Relaxed structures from a DFT study of BH2 adsorbed on Mo(110) precovered with 2.9 (CH3)3CN per nm²

They can include metastable forms and reference structures, such as a clean host or a free molecule. Learned potentials proposed many of the starting structures, and made any amorphous part.

A slab (BC20H47Mo100N5), relaxed in rev-vdW-DF2 with the first 50 atoms held:
173
Lattice="13.6343 0 0 -4.5448 12.8545 0 0 0 25" pbc="T T F"
Mo 0 0 6
Mo 2.727 0 6
Mo 5.454 0 6
Mo 8.181 0 6
Mo 10.907 0 6
Mo -0.909 2.571 6
Mo 1.818 2.571 6
Mo 4.545 2.571 6
Mo 7.272 2.571 6
Mo 9.998 2.571 6
Mo -1.818 5.142 6
Mo 0.909 5.142 6
Mo 3.636 5.142 6
Mo 6.363 5.142 6
Mo 9.089 5.142 6
Mo -2.727 7.713 6
Mo 0 7.713 6
Mo 2.727 7.713 6
Mo 5.454 7.713 6
Mo 8.181 7.713 6
Mo -3.636 10.284 6
Mo -0.909 10.284 6
Mo 1.818 10.284 6
Mo 4.545 10.284 6
Mo 7.272 10.284 6
Mo 0.909 1.286 8.226
Mo 3.636 1.286 8.226
Mo 6.363 1.286 8.226
Mo 9.089 1.286 8.226
Mo 11.816 1.286 8.226
Mo 0 3.856 8.226
Mo 2.727 3.856 8.226
Mo 5.454 3.856 8.226
Mo 8.181 3.856 8.226
Mo 10.907 3.856 8.226
Mo -0.909 6.427 8.226
Mo 1.818 6.427 8.226
Mo 4.545 6.427 8.226
Mo 7.272 6.427 8.226
Mo 9.999 6.427 8.226
Mo -1.818 8.998 8.226
Mo 0.909 8.998 8.226
Mo 3.636 8.998 8.226
Mo 6.363 8.998 8.226
Mo 9.089 8.998 8.226
Mo -2.727 11.569 8.226
Mo 0 11.569 8.226
Mo 2.727 11.569 8.226
Mo 5.454 11.569 8.226
Mo 8.181 11.569 8.226
Mo 2.716 0.017 10.439
Mo 4.519 2.555 10.437
Mo 9.985 2.595 10.418
Mo -1.809 5.146 10.443
Mo 6.352 5.144 10.448
Mo 8.187 7.731 10.379
Mo 1.817 10.268 10.446
Mo 9.088 12.825 10.433
Mo 8.186 -0.001 10.48
Mo 10.906 0.01 10.46
Mo 1.805 2.575 10.471
Mo 7.259 2.581 10.482
Mo 12.72 2.57 10.472
Mo 0.919 5.123 10.472
Mo 3.656 5.149 10.464
Mo 9.082 5.151 10.469
Mo -2.726 7.719 10.466
Mo 0.015 7.701 10.463
Mo 2.743 7.701 10.495
Mo 5.465 7.725 10.484
Mo -3.626 10.291 10.459
Mo -0.923 10.295 10.455
Mo 4.552 10.293 10.455
Mo 7.272 10.273 10.456
Mo 0.91 12.84 10.467
Mo 11.818 1.283 12.547
Mo 3.674 1.231 12.592
Mo 0.905 1.266 12.63
Mo 6.279 1.331 12.615
Mo 9.063 1.305 12.62
Mo 10.875 3.83 12.627
Mo 8.115 3.869 12.626
Mo -0.908 6.434 12.639
Mo 9.993 6.437 12.575
Mo 7.353 6.525 12.604
Mo -1.796 9.003 12.629
Mo 6.351 9.006 12.601
Mo 9.085 8.984 12.621
Mo 0.865 9.06 12.599
Mo 5.485 11.536 12.64
Mo 0.024 11.568 12.579
Mo 8.127 11.617 12.582
Mo 5.4 3.776 12.661
Mo -0.027 3.881 12.673
Mo 2.703 3.868 12.679
Mo 4.665 6.326 12.665
Mo 1.884 6.448 12.668
Mo 3.642 8.966 12.657
Mo -2.752 11.583 12.657
Mo 2.757 11.598 12.677
N 1.344 2.848 13.949
N 6.447 5.144 13.875
N 2.153 8.14 13.94
N -3.219 9.943 13.928
N 4.184 12.553 13.95
B 11.786 5.113 14.087
H 11.116 4.225 14.664
H -1.308 6.014 14.736
H 2.815 0.953 15.165
H 9.542 1.979 15.24
H 7.922 3.367 15.211
H 0.214 0.774 15.346
H 8.819 4.921 15.31
H 8.634 11.389 15.341
H 10.857 0.778 15.354
C 1.413 2.604 15.424
C 6.642 5.118 15.371
C 2.058 8.23 15.429
C -3.355 9.956 15.416
H 2.478 10.359 15.367
C 4.317 12.75 15.429
H 3.582 2.528 15.504
H 7.625 7.054 15.463
H 9.825 7.824 15.522
H 8.108 9.685 15.453
H 0.758 9.973 15.496
H 7.131 1.203 15.555
H -0.729 2.262 15.63
H 1.014 6.333 15.552
H -0.048 7.755 15.563
C 9.85 1.037 15.723
H 5.474 3.323 15.681
C 7.942 4.369 15.681
H 3.588 6.73 15.715
H 5.866 7.136 15.692
H -2.086 8.21 15.717
H 4.207 8.399 15.688
H -1.312 10.654 15.713
H 5.91 11.294 15.671
H -2.529 11.952 15.657
C 2.726 1.887 15.752
H 2.179 4.591 15.83
H 4.514 4.821 15.758
C 1.762 9.674 15.838
C 8.863 10.408 15.801
H 2.195 12.347 15.823
C 0.217 1.748 15.866
C 6.76 6.543 15.918
C 0.91 7.356 15.928
H 4.293 10.595 15.865
C 7.493 0.267 16.017
H 0.404 4.437 15.982
C 5.481 4.37 16.026
C 3.379 7.762 16.036
C 10.53 8.546 15.965
C -2.333 10.93 16.014
C 4.899 11.483 16.071
C 1.364 3.935 16.17
H 9.914 1.216 16.809
H 2.783 1.621 16.82
H 8.062 4.218 16.767
H 1.815 9.792 16.933
H 8.77 10.516 16.894
H 0.258 1.561 16.952
H 6.906 6.521 17.011
H 0.886 7.332 17.03
H 7.564 0.426 17.105
H 5.583 4.374 17.123
H 3.348 7.789 17.137
H 10.413 8.532 17.06
H -2.392 10.929 17.114
H 4.977 11.611 17.163
H 1.47 3.776 17.255

A slab (BC20H47Mo100N5), relaxed in rev-vdW-DF2 with the first 50 atoms held:
173
Lattice="13.6343 0 0 -4.5448 12.8545 0 0 0 25" pbc="T T F"
Mo 0 0 6
Mo 2.727 0 6
Mo 5.454 0 6
Mo 8.181 0 6
Mo 10.907 0 6
Mo -0.909 2.571 6
Mo 1.818 2.571 6
Mo 4.545 2.571 6
Mo 7.272 2.571 6
Mo 9.998 2.571 6
Mo -1.818 5.142 6
Mo 0.909 5.142 6
Mo 3.636 5.142 6
Mo 6.363 5.142 6
Mo 9.089 5.142 6
Mo -2.727 7.713 6
Mo 0 7.713 6
Mo 2.727 7.713 6
Mo 5.454 7.713 6
Mo 8.181 7.713 6
Mo -3.636 10.284 6
Mo -0.909 10.284 6
Mo 1.818 10.284 6
Mo 4.545 10.284 6
Mo 7.272 10.284 6
Mo 0.909 1.286 8.226
Mo 3.636 1.286 8.226
Mo 6.363 1.286 8.226
Mo 9.089 1.286 8.226
Mo 11.816 1.286 8.226
Mo 0 3.856 8.226
Mo 2.727 3.856 8.226
Mo 5.454 3.856 8.226
Mo 8.181 3.856 8.226
Mo 10.907 3.856 8.226
Mo -0.909 6.427 8.226
Mo 1.818 6.427 8.226
Mo 4.545 6.427 8.226
Mo 7.272 6.427 8.226
Mo 9.999 6.427 8.226
Mo -1.818 8.998 8.226
Mo 0.909 8.998 8.226
Mo 3.636 8.998 8.226
Mo 6.363 8.998 8.226
Mo 9.089 8.998 8.226
Mo -2.727 11.569 8.226
Mo 0 11.569 8.226
Mo 2.727 11.569 8.226
Mo 5.454 11.569 8.226
Mo 8.181 11.569 8.226
Mo 2.734 0.03 10.437
Mo 8.196 0.006 10.446
Mo 4.526 2.575 10.439
Mo 11.816 5.132 10.443
Mo 3.664 5.153 10.433
Mo -0.027 7.717 10.418
Mo 8.166 7.7 10.379
Mo 9.993 10.293 10.448
Mo 5.468 0.004 10.467
Mo -0.888 2.568 10.473
Mo 1.81 2.582 10.471
Mo 7.257 2.58 10.455
Mo 10.015 2.561 10.463
Mo 0.909 5.147 10.472
Mo 6.36 5.13 10.459
Mo 9.084 5.139 10.466
Mo 2.718 7.711 10.459
Mo 5.464 7.716 10.456
Mo 10.896 7.717 10.469
Mo -0.922 10.292 10.482
Mo 1.82 10.279 10.48
Mo 4.538 10.274 10.455
Mo 7.264 10.269 10.484
Mo 6.38 12.843 10.495
Mo 9.09 12.833 10.464
Mo 1.821 6.427 12.546
Mo 3.7 1.267 12.592
Mo 6.372 1.263 12.579
Mo 9.017 1.306 12.599
Mo 8.184 3.833 12.629
Mo 2.744 3.866 12.63
Mo 10.902 3.853 12.639
Mo 7.283 6.436 12.621
Mo 9.988 6.429 12.575
Mo -0.895 6.467 12.628
Mo 4.483 6.463 12.582
Mo 9.025 8.888 12.604
Mo 0.882 9.016 12.621
Mo 3.678 8.98 12.64
Mo 6.353 9.007 12.601
Mo -1.851 9.056 12.627
Mo -0.071 11.633 12.615
Mo 11.819 1.216 12.668
Mo 0.89 1.304 12.678
Mo -0.031 3.873 12.674
Mo 5.433 3.876 12.657
Mo 2.71 11.531 12.678
Mo 8.317 11.49 12.665
Mo -2.669 11.645 12.661
Mo 5.486 11.573 12.657
N 10.314 0.398 13.939
N 1.4 2.925 13.949
N 6.824 4.862 13.928
N 10.025 10.203 13.876
N 2.284 9.867 13.951
B -1.8 5.179 14.087
H 11.165 4.367 14.734
H -1.188 6.105 14.666
H 3.678 2.167 15.16
H 0.406 8.339 15.239
H -1.441 9.412 15.215
H 2.98 4.681 15.345
H 4.877 6.075 15.343
H -2.603 8.043 15.31
C 10.198 0.454 15.428
C 1.656 2.94 15.424
C 6.767 4.985 15.416
H 1.976 7.5 15.356
C 2.143 9.675 15.43
C -3.521 10.027 15.372
H 3.783 12.21 15.362
H 2.449 0.919 15.498
H 8.124 1.106 15.499
H 8.636 6.106 15.524
H 6.317 7.127 15.451
H 8.622 8.448 15.462
H 11.645 2.064 15.557
H 9.953 2.599 15.567
H 1.264 5.072 15.634
H 0.335 10.874 15.555
C 2.769 1.939 15.749
H 6.771 2.826 15.715
H 5.148 3.555 15.654
H 8.829 4.35 15.715
C 1.396 8.363 15.724
H 4.048 8.661 15.67
C -2.378 9.055 15.683
H 7.951 10.076 15.691
H 6.205 11.223 15.68
H -2.221 11.728 15.689
H 7.576 12.36 15.711
C 8.738 0.255 15.837
H 0.039 1.554 15.832
C 5.88 6.177 15.802
H 1.819 11.81 15.827
H -3.955 12.131 15.759
C 10.644 1.825 15.931
C 2.065 4.352 15.867
C 8.811 9.435 15.918
H 4.165 10.419 15.869
H -0.409 3.279 15.983
C 6.177 3.703 16.013
C 8.182 5.204 15.965
C 1.337 10.842 16.018
C -3.208 11.371 16.029
C 6.532 12.215 16.032
C 3.532 9.549 16.072
C 0.386 2.542 16.171
H 3.041 1.972 16.816
H 1.247 8.244 16.81
H -2.197 8.992 16.768
H 8.644 0.162 16.932
H 5.749 6.231 16.895
H 10.657 1.853 17.033
H 2.257 4.373 16.952
H 8.88 9.306 17.011
H 6.155 3.76 17.113
H 8.158 5.317 17.061
H 1.21 10.721 17.106
H -3.182 11.273 17.126
H 6.496 12.23 17.133
H 3.437 9.43 17.163
H 0.572 2.496 17.256

A slab (BC20H47Mo100N5), relaxed in rev-vdW-DF2 with the first 50 atoms held:
173
Lattice="13.6343 0 0 -4.5448 12.8545 0 0 0 25" pbc="T T F"
Mo 0 0 6
Mo 2.727 0 6
Mo 5.454 0 6
Mo 8.181 0 6
Mo 10.907 0 6
Mo -0.909 2.571 6
Mo 1.818 2.571 6
Mo 4.545 2.571 6
Mo 7.272 2.571 6
Mo 9.998 2.571 6
Mo -1.818 5.142 6
Mo 0.909 5.142 6
Mo 3.636 5.142 6
Mo 6.363 5.142 6
Mo 9.089 5.142 6
Mo -2.727 7.713 6
Mo 0 7.713 6
Mo 2.727 7.713 6
Mo 5.454 7.713 6
Mo 8.181 7.713 6
Mo -3.636 10.284 6
Mo -0.909 10.284 6
Mo 1.818 10.284 6
Mo 4.545 10.284 6
Mo 7.272 10.284 6
Mo 0.909 1.286 8.226
Mo 3.636 1.286 8.226
Mo 6.363 1.286 8.226
Mo 9.089 1.286 8.226
Mo 11.816 1.286 8.226
Mo 0 3.856 8.226
Mo 2.727 3.856 8.226
Mo 5.454 3.856 8.226
Mo 8.181 3.856 8.226
Mo 10.907 3.856 8.226
Mo -0.909 6.427 8.226
Mo 1.818 6.427 8.226
Mo 4.545 6.427 8.226
Mo 7.272 6.427 8.226
Mo 9.999 6.427 8.226
Mo -1.818 8.998 8.226
Mo 0.909 8.998 8.226
Mo 3.636 8.998 8.226
Mo 6.363 8.998 8.226
Mo 9.089 8.998 8.226
Mo -2.727 11.569 8.226
Mo 0 11.569 8.226
Mo 2.727 11.569 8.226
Mo 5.454 11.569 8.226
Mo 8.181 11.569 8.226
Mo -0.906 2.575 10.397
Mo 4.548 2.582 10.437
Mo 7.264 2.572 10.437
Mo 3.607 5.134 10.441
Mo 9.069 5.14 10.408
Mo 2.728 7.716 10.443
Mo -0.911 10.308 10.437
Mo 1.831 10.277 10.45
Mo 4.555 10.26 10.439
Mo 7.269 10.308 10.436
Mo 9.987 10.278 10.44
Mo -0.003 0.007 10.475
Mo 2.733 -0.001 10.483
Mo 5.452 0.007 10.456
Mo 10.893 0.004 10.475
Mo 1.812 2.57 10.478
Mo 9.996 2.574 10.469
Mo 0.912 5.147 10.484
Mo 6.353 5.15 10.469
Mo 11.816 5.135 10.48
Mo -2.723 7.703 10.473
Mo 0.002 7.714 10.485
Mo 5.45 7.709 10.467
Mo 8.171 7.717 10.482
Mo 3.64 12.85 10.475
Mo 0.788 1.325 12.591
Mo 3.598 1.27 12.643
Mo 6.369 1.27 12.642
Mo 2.767 3.82 12.642
Mo 5.424 3.842 12.573
Mo 8.182 3.913 12.626
Mo 10.925 3.855 12.55
Mo 4.537 6.429 12.613
Mo 7.294 6.445 12.648
Mo 9.955 6.442 12.625
Mo -1.824 9.004 12.638
Mo 0.901 8.966 12.58
Mo 3.568 9.031 12.601
Mo 9.043 9.079 12.604
Mo 0.044 11.533 12.619
Mo 8.239 11.526 12.594
Mo 2.729 11.564 12.565
Mo 9.051 1.326 12.669
Mo 11.802 1.299 12.654
Mo -0.008 3.84 12.67
Mo -0.951 6.439 12.69
Mo 1.802 6.412 12.683
Mo 6.341 9.031 12.654
Mo -2.707 11.571 12.675
Mo 5.463 11.585 12.663
N -2.366 7.43 13.946
N 5.87 7.432 13.93
N -1.282 12.471 13.94
N 10.406 0.367 13.956
N 1.388 4.768 13.955
B 7.27 2.622 14.081
H 6.655 1.778 14.739
H 7.855 3.571 14.654
H 9.156 8.69 14.969
H 3.535 8.061 15.061
H 9.25 6.153 15.313
H -3.044 9.686 15.349
C 10.478 0.337 15.449
H 3.995 1.754 15.366
H -0.85 4.886 15.447
H 4.627 5.551 15.367
C 5.625 7.491 15.404
C 10.949 7.534 15.405
H 4.643 9.422 15.41
C -1.25 12.528 15.434
H 12.636 0.067 15.503
H 1.409 0.771 15.524
H -0.236 3.225 15.543
C 1.328 4.724 15.45
H 1.087 6.896 15.533
H 7.168 11.394 15.464
H 11.429 2.294 15.561
H 2.078 2.702 15.618
H 3.36 3.936 15.616
C 10.06 8.763 15.612
H -1.257 10.364 15.644
H 0.367 11.08 15.618
H 4.59 11.483 15.615
H 8.318 0.206 15.713
H 5.256 0.554 15.72
H 9.655 2.341 15.719
H 10.793 5.37 15.707
C 4.403 8.38 15.671
H 7.05 9.106 15.719
H -3.317 11.867 15.661
H 6.344 5.475 15.793
H -0.713 8.399 15.768
C 4.205 0.816 15.902
C -0.063 4.258 15.889
C 5.423 6.064 15.93
H 2.732 6.314 15.851
C 10.195 6.278 15.872
C 7.186 12.418 15.878
C 10.558 1.772 15.989
C 2.344 3.705 15.97
C 1.672 6.101 16.02
H 7.705 7.471 16.017
C -0.667 11.222 15.979
C 4.679 12.508 16.007
C -2.68 12.717 15.954
C 6.821 8.109 16.128
C -1.407 7.688 16.238
H -0.894 6.728 16.341
H 4.097 8.35 16.73
H 9.703 8.839 16.652
H 9.958 6.35 16.947
H 4.074 0.996 16.982
H -0.16 4.278 16.987
H 5.159 6.069 16.999
H 7.251 12.35 16.976
H 10.657 1.763 17.086
H 2.353 3.7 17.073
H 1.485 6.137 17.106
H -0.654 11.236 17.081
H 4.725 12.46 17.107
H -2.694 12.805 17.052
H -1.652 8.049 17.25
H 6.601 8.214 17.202
